Relaxed structures: CaCo3B2

In CaCo3B2, every Co atom was replaced by Cu, Ru or Pt. Each began in the structure of CaCo3B2, and the atoms and the lattice relaxed within its symmetry.

CaCo3B2 (P6/mmm), relaxed in LDA (Quantum ESPRESSO):
{"group": "P6/mmm", "cell": {"a": 5.089, "c": 2.704}, "sites": [["B", "2c", "1/3", "2/3", 0], ["Ca", "1a", 0, 0, 0], ["Co", "3g", 0, 0.5, 0.5]]}

CaCo3B2 (P6/mmm), relaxed in MS-PBEl (VASP):
{"group": "P6/mmm", "cell": {"a": 5.19, "c": 2.746}, "sites": [["B", "2c", "1/3", "2/3", 0], ["Ca", "1a", 0, 0, 0], ["Co", "3g", 0, 0.5, 0.5]]}

CaCu3B2 (P6/mmm), unstable to distortion according to a learned potential, relaxed in PBEsol (our DFT code):
{"group": "P6/mmm", "cell": {"a": 5.111, "c": 3.104}, "sites": [["B", "2c", "1/3", "2/3", 0], ["Ca", "1a", 0, 0, 0], ["Cu", "3g", 0, 0.5, 0.5]]}

CaCu3B2 (P6/mmm), unstable to distortion according to a learned potential, relaxed in LDA (Quantum ESPRESSO):
{"group": "P6/mmm", "cell": {"a": 5.069, "c": 3.046}, "sites": [["B", "2c", "1/3", "2/3", 0], ["Ca", "1a", 0, 0, 0], ["Cu", "3g", 0, 0.5, 0.5]]}

CaCu3B2 (P6/mmm), unstable to distortion according to a learned potential, relaxed in MS-PBEl (VASP):
{"group": "P6/mmm", "cell": {"a": 5.184, "c": 3.115}, "sites": [["B", "2c", "1/3", "2/3", 0], ["Ca", "1a", 0, 0, 0], ["Cu", "3g", 0, 0.5, 0.5]]}

CaRu3B2 (P6/mmm), relaxed in PBEsol (our DFT code):
{"group": "P6/mmm", "cell": {"a": 5.534, "c": 2.918}, "sites": [["B", "2c", "1/3", "2/3", 0], ["Ca", "1a", 0, 0, 0], ["Ru", "3g", 0, 0.5, 0.5]]}

CaRu3B2 (P6/mmm), relaxed in LDA (Quantum ESPRESSO):
{"group": "P6/mmm", "cell": {"a": 5.493, "c": 2.898}, "sites": [["B", "2c", "1/3", "2/3", 0], ["Ca", "1a", 0, 0, 0], ["Ru", "3g", 0, 0.5, 0.5]]}

CaRu3B2 (P6/mmm), relaxed in MS-PBEl (VASP):
{"group": "P6/mmm", "cell": {"a": 5.578, "c": 2.93}, "sites": [["B", "2c", "1/3", "2/3", 0], ["Ca", "1a", 0, 0, 0], ["Ru", "3g", 0, 0.5, 0.5]]}

CaPt3B2 (P6/mmm), unstable to distortion according to a learned potential, relaxed in PBEsol (our DFT code):
{"group": "P6/mmm", "cell": {"a": 5.403, "c": 3.267}, "sites": [["B", "2c", "1/3", "2/3", 0], ["Ca", "1a", 0, 0, 0], ["Pt", "3g", 0, 0.5, 0.5]]}

CaPt3B2 (P6/mmm), unstable to distortion according to a learned potential, relaxed in LDA (Quantum ESPRESSO):
{"group": "P6/mmm", "cell": {"a": 5.361, "c": 3.242}, "sites": [["B", "2c", "1/3", "2/3", 0], ["Ca", "1a", 0, 0, 0], ["Pt", "3g", 0, 0.5, 0.5]]}

CaPt3B2 (P6/mmm), unstable to distortion according to a learned potential, relaxed in MS-PBEl (VASP):
{"group": "P6/mmm", "cell": {"a": 5.409, "c": 3.285}, "sites": [["B", "2c", "1/3", "2/3", 0], ["Ca", "1a", 0, 0, 0], ["Pt", "3g", 0, 0.5, 0.5]]}

CaRu3B2 (P6/mmm), held on the lattice of CaCo3B2, relaxed in r2SCAN (our DFT code):
{"group": "P6/mmm", "cell": {"a": 5.167, "c": 2.739}, "sites": [["B", "2c", "1/3", "2/3", 0], ["Ca", "1a", 0, 0, 0], ["Ru", "3g", 0, 0.5, 0.5]]}

CaRu3B2 (P6/mmm), held on the lattice of CaCo3B2, relaxed in PBEsol (our DFT code):
{"group": "P6/mmm", "cell": {"a": 5.143, "c": 2.733}, "sites": [["B", "2c", "1/3", "2/3", 0], ["Ca", "1a", 0, 0, 0], ["Ru", "3g", 0, 0.5, 0.5]]}

CaRu3B2 (P6/mmm), held on the lattice of CaCo3B2, relaxed in LDA (Quantum ESPRESSO):
{"group": "P6/mmm", "cell": {"a": 5.089, "c": 2.704}, "sites": [["B", "2c", "1/3", "2/3", 0], ["Ca", "1a", 0, 0, 0], ["Ru", "3g", 0, 0.5, 0.5]]}

CaRu3B2 (P6/mmm), held on the lattice of CaCo3B2, relaxed in MS-PBEl (VASP):
{"group": "P6/mmm", "cell": {"a": 5.19, "c": 2.746}, "sites": [["B", "2c", "1/3", "2/3", 0], ["Ca", "1a", 0, 0, 0], ["Ru", "3g", 0, 0.5, 0.5]]}
